Relaxed structures: Tl(0001) on InTaO4(010) (wolframite structure)

The metal film is strained to fit the substrate, and the learned potential PET-MAD placed it. DFT then relaxed the substrate's upper half and the film's two nearest planes, with the rest of the film rigid.

The strained film alone (36 Tl atoms), relaxed in r2SCAN+rVV10:
36
Lattice="-10.3097 0 0 -4.9359 -9.6596 0 0 0 32.0664" pbc="T T F"
Tl -8.325 -9.206 18.182
Tl -10.036 -5.96 18.186
Tl -1.585 -2.762 18.193
Tl -8.445 -2.709 18.224
Tl -4.861 -9.177 18.264
Tl -11.781 -9.121 18.3
Tl -3.221 -5.965 18.261
Tl -6.611 -5.945 18.288
Tl -5.027 -2.728 18.25
Tl -4.938 -7.152 20.918
Tl -11.788 -7.1 20.894
Tl -8.371 -7.149 20.877
Tl -10.18 -3.915 20.879
Tl -6.746 -3.918 20.908
Tl -3.313 -3.9 20.89
Tl -8.535 -0.694 20.913
Tl -5.102 -0.666 20.896
Tl -1.682 -0.725 20.881
Tl -11.73 -9.128 23.444
Tl -8.294 -9.128 23.444
Tl -4.857 -9.128 23.444
Tl -10.085 -5.908 23.444
Tl -6.648 -5.908 23.444
Tl -3.212 -5.908 23.444
Tl -8.439 -2.689 23.444
Tl -5.003 -2.689 23.444
Tl -1.566 -2.689 23.444
Tl -11.779 -6.982 26.203
Tl -8.342 -6.982 26.203
Tl -4.906 -6.982 26.203
Tl -10.133 -3.762 26.203
Tl -6.697 -3.762 26.203
Tl -3.26 -3.762 26.203
Tl -8.488 -0.542 26.203
Tl -5.052 -0.542 26.203
Tl -1.615 -0.542 26.203

The substrate's slab alone (16 In, 64 O and 16 Ta atoms), relaxed in r2SCAN+rVV10:
96
Lattice="-10.3097 0 0 -4.9359 -9.6596 0 0 0 32.0664" pbc="T T F"
O -12.384 -8.403 5.5
O -7.229 -8.403 5.5
O -10.481 -6.083 5.501
O -5.326 -6.083 5.501
O -7.339 -3.574 5.5
O -2.184 -3.574 5.5
O -10.59 -1.253 5.501
O -5.435 -1.253 5.501
In -13.954 -9.658 6.025
In -8.8 -9.658 6.025
In -8.909 -4.828 6.025
In -3.754 -4.828 6.025
Ta -11.432 -7.243 6.626
Ta -6.277 -7.243 6.626
Ta -11.542 -2.413 6.626
Ta -6.387 -2.413 6.626
O -9.848 -8.306 7.151
O -4.694 -8.306 7.151
O -13.017 -6.182 7.151
O -7.862 -6.182 7.151
O -9.958 -3.476 7.151
O -4.803 -3.476 7.151
O -7.971 -1.352 7.151
O -2.816 -1.352 7.151
O -12.391 -8.287 8.291
O -7.236 -8.287 8.291
O -10.476 -6.201 8.292
O -5.321 -6.201 8.292
O -7.345 -3.458 8.291
O -2.19 -3.458 8.291
O -10.585 -1.372 8.292
O -5.431 -1.372 8.292
Ta -8.856 -7.245 8.741
Ta -3.701 -7.245 8.741
Ta -8.966 -2.415 8.741
Ta -3.811 -2.415 8.741
In -11.489 -4.83 9.555
In -6.334 -4.83 9.555
In -6.443 0 9.555
In -1.289 0 9.555
O -9.608 -8.497 9.925
O -4.453 -8.497 9.925
O -13.261 -5.992 9.925
O -8.106 -5.992 9.925
O -9.717 -3.668 9.925
O -4.562 -3.668 9.925
O -8.215 -1.162 9.925
O -3.06 -1.162 9.925
O -12.186 -8.496 11.269
O -7.032 -8.496 11.269
O -10.682 -5.994 11.269
O -5.527 -5.994 11.269
O -7.141 -3.667 11.269
O -1.986 -3.667 11.269
O -10.791 -1.164 11.269
O -5.637 -1.164 11.269
In -8.912 -4.83 11.653
In -3.757 -4.83 11.653
In -9.021 -0.001 11.653
In -3.866 -0.001 11.653
Ta -11.434 -7.245 12.454
Ta -6.279 -7.245 12.454
Ta -6.389 -2.415 12.454
Ta -1.234 -2.415 12.454
O -9.817 -8.288 12.91
O -4.662 -8.288 12.91
O -13.051 -6.202 12.91
O -7.897 -6.202 12.91
O -9.926 -3.458 12.91
O -4.771 -3.458 12.91
O -8.006 -1.373 12.91
O -2.851 -1.373 12.91
O -12.429 -8.308 14.045
O -7.274 -8.308 14.045
O -10.439 -6.182 14.045
O -5.284 -6.182 14.045
O -7.383 -3.479 14.045
O -2.229 -3.479 14.045
O -10.549 -1.352 14.045
O -5.394 -1.352 14.045
Ta -8.857 -7.245 14.574
Ta -3.702 -7.245 14.574
Ta -8.966 -2.416 14.574
Ta -3.811 -2.416 14.574
In -11.489 -4.83 15.172
In -6.334 -4.83 15.172
In -6.443 -0.001 15.172
In -1.288 -0.001 15.172
O -9.809 -8.405 15.699
O -4.654 -8.405 15.699
O -13.059 -6.086 15.699
O -7.904 -6.086 15.699
O -9.919 -3.575 15.699
O -4.764 -3.575 15.699
O -8.014 -1.256 15.699
O -2.859 -1.256 15.699

The strained film alone (36 Tl atoms), relaxed in r2SCAN+rVV10:
36
Lattice="-10.3097 0 0 -4.9359 -9.6596 0 0 0 32.0664" pbc="T T F"
Tl -14.929 -9.607 18.359
Tl -11.492 -9.607 18.359
Tl -8.056 -9.607 18.359
Tl -13.284 -6.387 18.359
Tl -9.847 -6.387 18.359
Tl -6.411 -6.387 18.359
Tl -11.638 -3.167 18.359
Tl -8.202 -3.168 18.359
Tl -4.765 -3.167 18.359
Tl -11.56 -7.516 20.988
Tl -8.124 -7.516 20.988
Tl -4.687 -7.516 20.988
Tl -9.915 -4.296 20.988
Tl -6.478 -4.296 20.988
Tl -3.042 -4.296 20.988
Tl -8.269 -1.076 20.988
Tl -4.833 -1.076 20.988
Tl -1.396 -1.076 20.988
Tl -14.911 -9.523 23.517
Tl -11.474 -9.523 23.517
Tl -8.038 -9.523 23.517
Tl -13.266 -6.304 23.517
Tl -9.829 -6.304 23.517
Tl -6.393 -6.304 23.517
Tl -11.62 -3.084 23.517
Tl -8.184 -3.084 23.517
Tl -4.747 -3.084 23.517
Tl -11.523 -7.377 26.275
Tl -8.087 -7.377 26.275
Tl -4.65 -7.377 26.275
Tl -9.878 -4.157 26.275
Tl -6.441 -4.157 26.275
Tl -3.005 -4.157 26.275
Tl -8.232 -0.937 26.275
Tl -4.796 -0.937 26.275
Tl -1.359 -0.937 26.275
